Relaxed surfaces of Sc5Te4Se4 (P-1)

Miller indices refer to the conventional cell with roughly a = 6.9 Å, b = 6.9 Å, c = 25.8 Å, alpha = 84.0°, beta = 99.1°, gamma = 119.9°. A slab's termination, or an adsorbate's site, needn't be the most stable one. Unless it was free, the lattice is the bulk crystal's, which may come from another functional.

A (001) slab with Sc6Se16Te2 beyond the crystal's formula (Sc46Se48Te34), relaxed in r2SCAN+rVV10:
128
Lattice="6.9174 0 0 0.1089 12.0357 0 0 0 55.4563" pbc="T T F"
Te 3.106 11.304 6.764
Te 1.063 1.238 6.893
Te 6.443 4.824 6.884
Te 3.587 2.341 7.276
Te 3.777 5.291 7.286
Sc 2.391 0.241 9.406
Sc 5.767 5.78 9.486
Se 1.351 10.224 10.522
Se 1.108 5.953 10.733
Se 4.764 7.864 10.651
Se 4.546 0.076 10.777
Se 4.697 3.975 10.849
Se 1.262 1.995 10.881
Sc 0.254 8.277 11.965
Sc 3.652 9.937 12.15
Sc 6.862 0.018 12.254
Sc 3.429 6.008 12.293
Sc 3.563 2.117 12.415
Sc 0.088 3.95 12.401
Se 5.921 9.992 13.449
Se 2.371 8.098 13.455
Se 5.848 1.983 13.648
Se 2.382 4.079 13.653
Se 2.362 11.833 13.834
Se 5.699 5.857 13.937
Se 1.858 11.047 16.103
Se 5.236 4.995 16.163
Se 1.687 6.821 16.411
Se 5.173 8.825 16.407
Se 5.086 0.81 16.471
Se 1.659 2.805 16.473
Sc 0.453 0.906 17.748
Sc 0.63 4.852 17.742
Sc 3.961 6.931 17.719
Sc 4.14 10.842 17.726
Sc 3.862 2.649 17.831
Sc 0.455 8.653 17.776
Se 6.212 2.948 19.237
Se 2.968 4.849 19.236
Se 2.8 8.953 19.208
Se 6.484 10.833 19.214
Se 2.75 0.726 19.322
Se 6.263 6.77 19.313
Sc 5.145 4.844 20.644
Sc 1.736 10.838 20.638
Te 0.491 0.827 22.543
Te 3.978 2.818 22.541
Te 0.558 4.824 22.522
Te 0.573 8.831 22.543
Te 4.069 10.838 22.518
Te 4.004 6.849 22.551
Sc 2.818 0.802 24.253
Sc 6.295 2.849 24.263
Sc 2.843 4.834 24.264
Sc 6.333 6.819 24.26
Sc 2.89 8.869 24.267
Sc 6.355 10.852 24.261
Te 5.128 0.844 26.028
Te 1.695 2.812 26.027
Te 5.139 4.843 26.038
Te 1.726 6.862 26.033
Te 5.209 8.833 26.029
Te 1.734 10.864 26.036
Sc 0.556 4.839 27.728
Sc 4.067 10.861 27.728
Te 2.819 0.852 29.429
Te 6.303 2.82 29.428
Te 2.889 4.835 29.421
Te 6.332 6.867 29.427
Te 2.897 8.838 29.424
Te 6.401 10.857 29.419
Sc 5.137 0.815 31.194
Sc 1.696 2.862 31.204
Sc 5.185 4.848 31.196
Sc 1.733 6.831 31.19
Sc 5.208 8.88 31.197
Sc 1.78 10.866 31.192
Te 0.536 0.846 32.915
Te 4.024 2.837 32.913
Te 0.554 4.862 32.938
Te 4.05 6.869 32.913
Te 0.619 8.851 32.905
Te 4.065 10.876 32.934
Sc 2.887 4.862 34.818
Sc 6.396 10.855 34.813
Se 1.764 2.938 36.134
Se 5.278 8.929 36.143
Se 5.219 0.716 36.219
Se 5.056 4.867 36.242
Se 1.823 6.747 36.249
Se 1.656 10.851 36.22
Sc 0.652 1.015 37.625
Sc 4.061 2.758 37.709
Sc 0.483 4.857 37.731
Sc 4.168 7.047 37.68
Sc 0.662 8.769 37.737
Sc 3.993 10.848 37.714
Se 2.855 0.859 38.984
Se 6.346 2.854 38.986
Se 6.368 6.875 39.05
Se 2.936 8.879 39.046
Se 6.305 10.705 39.293
Se 2.765 4.653 39.353
Se 5.842 9.842 41.519
Se 2.261 3.866 41.622
Se 5.584 1.681 41.808
Se 2.241 11.621 41.803
Se 5.62 5.708 42.007
Se 2.252 7.602 42.001
Sc 0.952 1.547 43.041
Sc 4.535 11.75 43.056
Sc 4.569 3.646 43.202
Sc 1.194 9.692 43.164
Sc 0.971 5.763 43.306
Sc 4.369 7.423 43.492
Se 3.252 1.669 44.576
Se 6.844 11.724 44.607
Se 6.886 3.588 44.68
Se 3.515 9.747 44.723
Se 6.776 7.835 44.805
Se 3.272 5.476 44.934
Sc 5.773 9.92 45.971
Sc 2.123 3.423 46.05
Te 0.927 1.323 48.18
Te 0.847 10.409 48.17
Te 3.451 2.426 48.564
Te 5.097 10.875 48.572
Te 1.517 4.395 48.693

A (001) slab with Sc6Se16Te2 beyond the crystal's formula (Sc46Se48Te34), relaxed in r2SCAN+rVV10:
128
Lattice="6.9174 0 0 0.1089 12.0357 0 0 0 55.4563" pbc="T T F"
Te 1.192 0.13 6.637
Te 5.375 6.746 6.697
Te 2.139 9.531 7.038
Te 3.691 1.071 7.118
Te 6.493 8.86 7.993
Sc 5.883 6.268 9.448
Sc 2.476 11.933 9.363
Se 4.75 4.196 10.515
Se 1.267 1.865 10.673
Se 1.142 6.112 10.76
Se 1.276 10.114 10.796
Se 4.63 11.995 10.781
Se 4.724 7.999 10.898
Sc 3.652 2.27 12.002
Sc 0.129 3.936 12.154
Sc 6.846 0.03 12.291
Sc 3.438 6.04 12.284
Sc 0.175 8.218 12.357
Sc 3.579 10.022 12.393
Se 5.777 2.111 13.479
Se 2.391 3.992 13.471
Se 2.416 8.042 13.628
Se 5.88 10.116 13.639
Se 5.757 5.845 13.831
Se 2.296 11.905 13.943
Se 5.259 5.036 16.093
Se 1.829 11.024 16.163
Se 5.088 0.811 16.415
Se 1.656 2.811 16.413
Se 1.679 6.834 16.459
Se 5.171 8.832 16.462
Sc 0.443 0.919 17.726
Sc 0.623 4.835 17.721
Sc 3.963 6.928 17.737
Sc 4.142 10.874 17.742
Sc 3.854 2.64 17.785
Sc 0.454 8.668 17.825
Se 6.201 2.945 19.208
Se 2.968 4.826 19.211
Se 2.805 8.969 19.229
Se 6.479 10.867 19.233
Se 2.747 0.755 19.316
Se 6.259 6.751 19.317
Sc 5.136 4.828 20.639
Sc 1.739 10.862 20.645
Te 0.489 0.832 22.549
Te 3.976 2.816 22.541
Te 0.554 4.822 22.517
Te 4.002 6.847 22.543
Te 0.573 8.838 22.54
Te 4.069 10.843 22.521
Sc 2.818 0.803 24.258
Sc 6.293 2.853 24.265
Sc 2.841 4.836 24.26
Sc 6.331 6.821 24.252
Sc 2.889 8.869 24.263
Sc 6.355 10.854 24.264
Te 5.128 0.845 26.031
Te 1.694 2.816 26.027
Te 5.137 4.848 26.035
Te 1.723 6.862 26.028
Te 5.207 8.832 26.026
Te 1.734 10.863 26.037
Sc 0.554 4.842 27.728
Sc 4.069 10.858 27.729
Te 2.82 0.848 29.429
Te 6.304 2.819 29.425
Te 2.889 4.837 29.419
Te 6.333 6.868 29.43
Te 2.9 8.837 29.428
Te 6.403 10.852 29.421
Sc 5.139 0.811 31.191
Sc 1.696 2.861 31.199
Sc 5.185 4.846 31.193
Sc 1.734 6.831 31.193
Sc 5.21 8.878 31.204
Sc 1.783 10.864 31.196
Te 0.538 0.848 32.915
Te 4.025 2.832 32.907
Te 0.554 4.857 32.936
Te 4.05 6.862 32.916
Te 0.621 8.852 32.913
Te 4.069 10.877 32.94
Sc 2.884 4.838 34.811
Sc 6.404 10.871 34.817
Se 1.767 2.909 36.14
Se 5.282 8.949 36.14
Se 5.23 0.719 36.249
Se 5.061 4.832 36.223
Se 1.818 6.73 36.227
Se 1.655 10.874 36.245
Sc 4.169 7.032 37.631
Sc 0.66 1.025 37.672
Sc 4.071 2.745 37.731
Sc 0.481 4.826 37.715
Sc 0.66 8.772 37.719
Sc 4 10.865 37.735
Se 2.858 0.853 39.044
Se 6.343 2.853 39.041
Se 6.37 6.868 38.994
Se 2.944 8.866 38.997
Se 2.794 4.676 39.293
Se 6.281 10.663 39.363
Se 2.327 3.794 41.513
Se 5.784 9.855 41.626
Se 5.66 5.583 41.817
Se 2.208 7.657 41.828
Se 5.655 1.553 41.977
Se 2.233 11.707 41.985
Sc 1.044 5.678 43.063
Sc 4.448 7.481 43.099
Sc 4.586 3.634 43.165
Sc 1.185 9.66 43.173
Sc 4.494 11.764 43.302
Sc 0.863 1.394 43.454
Se 6.816 7.701 44.558
Se 6.91 3.705 44.675
Se 3.347 5.586 44.66
Se 3.481 9.587 44.696
Se 3.247 1.799 44.783
Se 6.791 11.504 44.941
Sc 5.657 9.431 46.008
Sc 2.147 3.767 46.093
Te 5.048 6.84 47.464
Te 0.823 2.593 48.338
Te 2.484 6.168 48.419
Te 3.322 3.534 48.82
Te 6.165 8.954 48.76

A (001) slab with Sc6Se16 beyond the crystal's formula (Sc46Se48Te32), relaxed in r2SCAN+rVV10:
126
Lattice="6.9683 0 0 -0.0067 11.9478 0 0 0 55.4563" pbc="T T F"
Te 5.09 3.397 6.703
Te 0.854 10.471 6.688
Te 3.404 11.057 7.393
Te 2.967 1.95 7.536
Sc 1.294 10.122 9.437
Sc 4.617 3.764 9.453
Se 5.95 10.012 10.611
Se 2.397 3.969 10.71
Se 5.744 5.797 10.657
Se 2.321 8.113 10.671
Se 5.777 2.023 10.849
Se 2.285 11.915 10.925
Sc 0.203 3.996 12.213
Sc 3.446 6.063 12.202
Sc 6.939 7.887 12.158
Sc 3.769 9.958 12.183
Sc 6.957 0.069 12.375
Sc 3.462 1.931 12.394
Se 1.197 6.019 13.502
Se 4.718 7.953 13.498
Se 1.184 2.05 13.622
Se 4.683 11.907 13.618
Se 4.458 4.029 13.886
Se 0.978 9.922 13.873
Se 3.498 3.987 16.135
Se 0.005 9.924 16.118
Se 6.75 5.947 16.423
Se 3.267 7.96 16.417
Se 6.736 1.98 16.461
Se 3.247 11.932 16.457
Sc 1.005 0.058 17.741
Sc 4.502 6.051 17.726
Sc 1.018 7.865 17.716
Sc 4.491 1.898 17.75
Sc 0.736 3.975 17.812
Sc 4.222 9.937 17.802
Se 2.179 2.097 19.227
Se 2.189 5.849 19.217
Se 5.673 8.065 19.213
Se 5.659 11.812 19.23
Se 5.504 3.979 19.321
Se 2.019 9.934 19.314
Sc 3.276 3.973 20.644
Sc 6.761 9.936 20.643
Te 4.444 1.95 22.519
Te 0.949 3.958 22.543
Te 4.443 5.967 22.549
Te 0.957 7.921 22.521
Te 4.431 9.929 22.541
Te 0.956 11.939 22.545
Sc 2.147 1.973 24.264
Sc 5.594 3.943 24.257
Sc 2.12 5.955 24.264
Sc 5.628 7.947 24.266
Sc 2.107 9.916 24.256
Sc 5.6 11.929 24.261
Te 6.795 1.968 26.029
Te 3.287 3.977 26.036
Te 6.765 5.927 26.029
Te 3.307 7.943 26.031
Te 6.768 9.952 26.036
Te 3.278 11.901 26.027
Sc 4.46 1.961 27.728
Sc 0.972 7.936 27.728
Te 2.125 1.954 29.425
Te 5.636 3.97 29.427
Te 2.146 5.921 29.42
Te 5.606 7.93 29.427
Te 2.147 9.944 29.429
Te 5.626 11.893 29.421
Sc 6.773 1.95 31.19
Sc 3.313 3.942 31.192
Sc 6.807 5.955 31.199
Sc 3.286 7.925 31.192
Sc 6.794 9.916 31.196
Sc 3.319 11.929 31.201
Te 4.475 1.976 32.936
Te 0.989 3.931 32.908
Te 4.484 5.94 32.914
Te 0.988 7.947 32.937
Te 4.469 9.907 32.911
Te 0.995 11.916 32.915
Sc 2.157 5.924 34.812
Sc 5.633 11.909 34.813
Se 6.896 5.918 36.135
Se 3.407 11.911 36.142
Se 6.728 1.831 36.244
Se 3.244 4.048 36.239
Se 3.254 7.8 36.229
Se 6.735 10.033 36.226
Sc 4.697 5.922 37.644
Sc 4.415 2.032 37.74
Sc 0.93 3.846 37.73
Sc 0.942 7.999 37.706
Sc 4.428 9.839 37.716
Sc 1.204 11.908 37.654
Se 2.166 1.937 39.039
Se 5.651 3.95 39.033
Se 5.665 7.917 38.995
Se 2.178 9.912 38.999
Se 1.934 5.91 39.321
Se 5.421 11.921 39.338
Se 0.975 5.867 41.571
Se 4.448 11.921 41.584
Se 4.249 7.846 41.835
Se 0.744 9.936 41.839
Se 0.715 1.942 41.959
Se 4.237 3.876 41.954
Sc 1.971 7.965 43.063
Sc 5.445 9.826 43.082
Sc 5.232 5.9 43.243
Sc 5.463 2.008 43.298
Sc 1.988 3.833 43.254
Sc 1.658 11.885 43.274
Se 3.142 9.929 44.533
Se 6.624 7.873 44.608
Se 3.037 5.926 44.745
Se 3.113 1.783 44.785
Se 6.659 4.099 44.799
Se 6.445 11.832 44.846
Sc 0.818 6.132 46.003
Sc 4.132 11.722 46.02
Te 2.474 7.947 47.912
Te 2.026 10.784 48.068
Te 0.357 6.497 48.755
Te 4.576 11.374 48.769

A (001) slab with Sc5Se2Te4 beyond the crystal's formula (Sc60Se46Te48), relaxed in r2SCAN+rVV10:
154
Lattice="6.9174 0 0 0.1089 12.0357 0 0 0 63.5699" pbc="T T F"
Se 1.671 10.817 7.55
Se 5.013 0.799 7.662
Se 1.7 2.8 7.712
Se 1.741 6.803 7.708
Se 5.095 8.797 7.659
Sc 0.43 0.728 8.917
Sc 0.509 8.887 8.919
Sc 3.939 10.819 8.914
Sc 3.804 2.459 9.223
Sc 0.886 4.808 9.155
Sc 3.853 7.14 9.205
Se 6.22 2.916 10.445
Se 3.041 4.809 10.546
Se 6.25 6.692 10.456
Se 6.353 10.827 10.581
Se 2.662 0.655 10.656
Se 2.748 8.946 10.653
Sc 5.245 4.805 11.905
Sc 1.576 10.823 11.999
Te 0.551 4.801 13.85
Te 4.024 10.819 13.847
Te 0.454 0.816 13.891
Te 3.97 2.799 13.857
Te 4.001 6.812 13.86
Te 0.531 8.795 13.887
Sc 2.8 0.782 15.58
Sc 6.267 2.831 15.598
Sc 2.839 4.811 15.583
Sc 6.304 6.791 15.593
Sc 2.871 8.84 15.584
Sc 6.312 10.828 15.595
Te 5.104 0.824 17.365
Te 1.675 2.795 17.353
Te 5.116 4.82 17.376
Te 1.706 6.834 17.355
Te 5.181 8.805 17.362
Te 1.709 10.837 17.358
Sc 0.539 4.819 19.058
Sc 4.038 10.836 19.056
Te 6.377 10.834 20.749
Te 2.796 0.829 20.759
Te 6.283 2.799 20.757
Te 2.87 4.816 20.752
Te 6.313 6.846 20.759
Te 2.875 8.816 20.757
Sc 5.115 0.793 22.522
Sc 1.675 2.841 22.532
Sc 5.166 4.826 22.526
Sc 1.712 6.811 22.524
Sc 5.187 8.859 22.53
Sc 1.758 10.844 22.524
Te 0.515 0.828 24.244
Te 4.003 2.814 24.241
Te 4.03 6.846 24.245
Te 0.597 8.832 24.24
Te 0.534 4.838 24.269
Te 4.046 10.856 24.266
Sc 2.867 4.83 26.151
Sc 6.379 10.849 26.15
Se 1.747 2.906 27.472
Se 5.26 8.924 27.471
Se 5.205 0.708 27.562
Se 5.044 4.834 27.559
Se 1.802 6.725 27.562
Se 1.639 10.852 27.559
Sc 0.632 0.999 28.989
Sc 4.147 7.019 28.987
Sc 4.047 2.743 29.054
Sc 0.469 4.828 29.054
Sc 0.643 8.761 29.053
Sc 3.983 10.846 29.053
Se 2.84 0.843 30.345
Se 6.327 2.843 30.345
Se 6.353 6.862 30.344
Se 2.923 8.861 30.344
Se 2.767 4.657 30.654
Se 6.281 10.676 30.653
Se 2.301 3.847 32.917
Se 5.816 9.866 32.916
Se 5.634 1.644 33.225
Se 5.659 5.662 33.226
Se 2.229 7.661 33.226
Se 2.256 11.679 33.225
Sc 4.6 3.677 34.517
Sc 1.022 5.762 34.517
Sc 1.195 9.695 34.516
Sc 4.535 11.779 34.516
Sc 0.924 1.488 34.581
Sc 4.436 7.504 34.583
Se 3.268 1.779 36.008
Se 6.943 3.671 36.011
Se 6.781 7.797 36.008
Se 3.539 9.689 36.01
Se 3.323 5.598 36.099
Se 6.836 11.617 36.098
Sc 2.203 3.674 37.42
Sc 5.715 9.692 37.419
Te 1.041 1.659 39.325
Te 4.537 3.667 39.303
Te 1.068 5.691 39.329
Te 4.552 7.677 39.325
Te 1.131 9.685 39.301
Te 4.579 11.709 39.329
Sc 3.358 1.694 41.048
Sc 6.825 3.679 41.046
Sc 3.395 5.664 41.04
Sc 6.87 7.712 41.046
Sc 3.417 9.696 41.044
Sc 6.907 11.682 41.038
Te 5.677 1.658 42.811
Te 2.205 3.689 42.821
Te 5.707 5.707 42.813
Te 2.27 7.677 42.811
Te 5.713 9.707 42.818
Te 2.299 11.724 42.813
Sc 4.544 3.686 44.514
Sc 1.126 9.704 44.511
Te 3.369 1.663 46.205
Te 6.873 3.686 46.212
Te 3.402 5.718 46.207
Te 6.876 7.688 46.215
Te 3.466 9.703 46.194
Te 6.907 11.728 46.217
Sc 5.673 1.705 47.99
Sc 2.271 3.695 47.975
Sc 5.711 5.683 47.986
Sc 2.278 7.732 47.977
Sc 5.743 9.712 47.987
Sc 2.315 11.692 47.972
Te 1.102 1.671 49.679
Te 4.558 3.703 49.723
Te 1.134 5.727 49.683
Te 4.582 7.71 49.71
Te 1.113 9.722 49.72
Te 4.613 11.724 49.712
Sc 0.089 3.7 51.57
Sc 3.337 9.718 51.665
Se 5.811 1.832 52.914
Se 5.834 5.576 52.916
Se 2.229 3.696 52.989
Se 5.542 9.714 53.024
Se 2.332 7.831 53.114
Se 2.362 11.607 53.125
Sc 4.67 0.028 54.347
Sc 4.729 7.383 54.365
Sc 0.779 9.714 54.415
Sc 1.126 1.759 54.653
Sc 4.644 3.704 54.656
Sc 1.156 5.636 54.651
Se 3.46 1.688 55.908
Se 3.487 5.726 55.91
Se 6.842 7.72 55.862
Se 6.882 11.723 55.858
Se 6.911 3.705 56.02

A (001) slab with Sc7Te12 beyond the crystal's formula (Sc22Se12Te24), relaxed in r2SCAN+rVV10:
58
Lattice="6.914 0 0 3.4059 6.0208 0 0 0 50.7849" pbc="T T F"
Te 6.46 0.839 7.442
Te 2.989 2.844 7.41
Te 6.429 4.853 7.443
Sc 4.145 0.86 9.154
Sc 7.611 2.852 9.15
Sc 4.11 4.844 9.15
Te 1.832 0.831 10.957
Te 5.308 2.859 10.957
Te 8.717 4.878 10.96
Sc 2.979 2.858 12.624
Te 4.16 0.845 14.362
Te 7.569 2.862 14.365
Te 4.13 4.884 14.357
Sc 1.845 0.867 16.125
Sc 5.265 2.874 16.131
Sc 8.738 4.864 16.123
Te 6.431 4.886 17.848
Te 6.444 0.873 17.854
Te 2.962 2.864 17.87
Sc 4.117 4.886 19.755
Se 5.241 2.961 21.076
Se 1.782 0.758 21.168
Se 8.859 4.888 21.17
Sc 6.351 1.055 22.592
Sc 2.942 2.794 22.662
Sc 6.516 4.881 22.663
Se 4.148 0.893 23.954
Se 7.577 2.894 23.954
Se 4.224 4.705 24.263
Se 4.697 3.895 26.522
Se 1.368 1.686 26.831
Se 8.258 5.706 26.831
Sc 2.405 3.719 28.122
Sc 5.979 5.806 28.123
Sc 6.078 1.524 28.193
Se 3.733 1.821 29.617
Se 6.977 3.712 29.615
Se 3.68 5.639 29.709
Sc 4.804 3.714 31.03
Te 5.985 1.706 32.931
Te 2.49 3.713 32.937
Te 5.959 5.735 32.915
Sc 3.67 1.712 34.66
Sc 7.098 3.736 34.662
Sc 3.656 5.726 34.654
Te 1.355 1.734 36.423
Te 4.791 3.716 36.428
Te 8.266 5.738 36.42
Sc 5.942 5.742 38.161
Te 3.683 1.748 39.828
Te 7.118 3.722 39.825
Te 3.613 5.741 39.828
Sc 1.37 1.719 41.631
Sc 4.811 3.756 41.635
Sc 8.224 5.747 41.635
Te 5.969 1.74 43.343
Te 2.492 3.746 43.342
Te 5.932 5.755 43.375
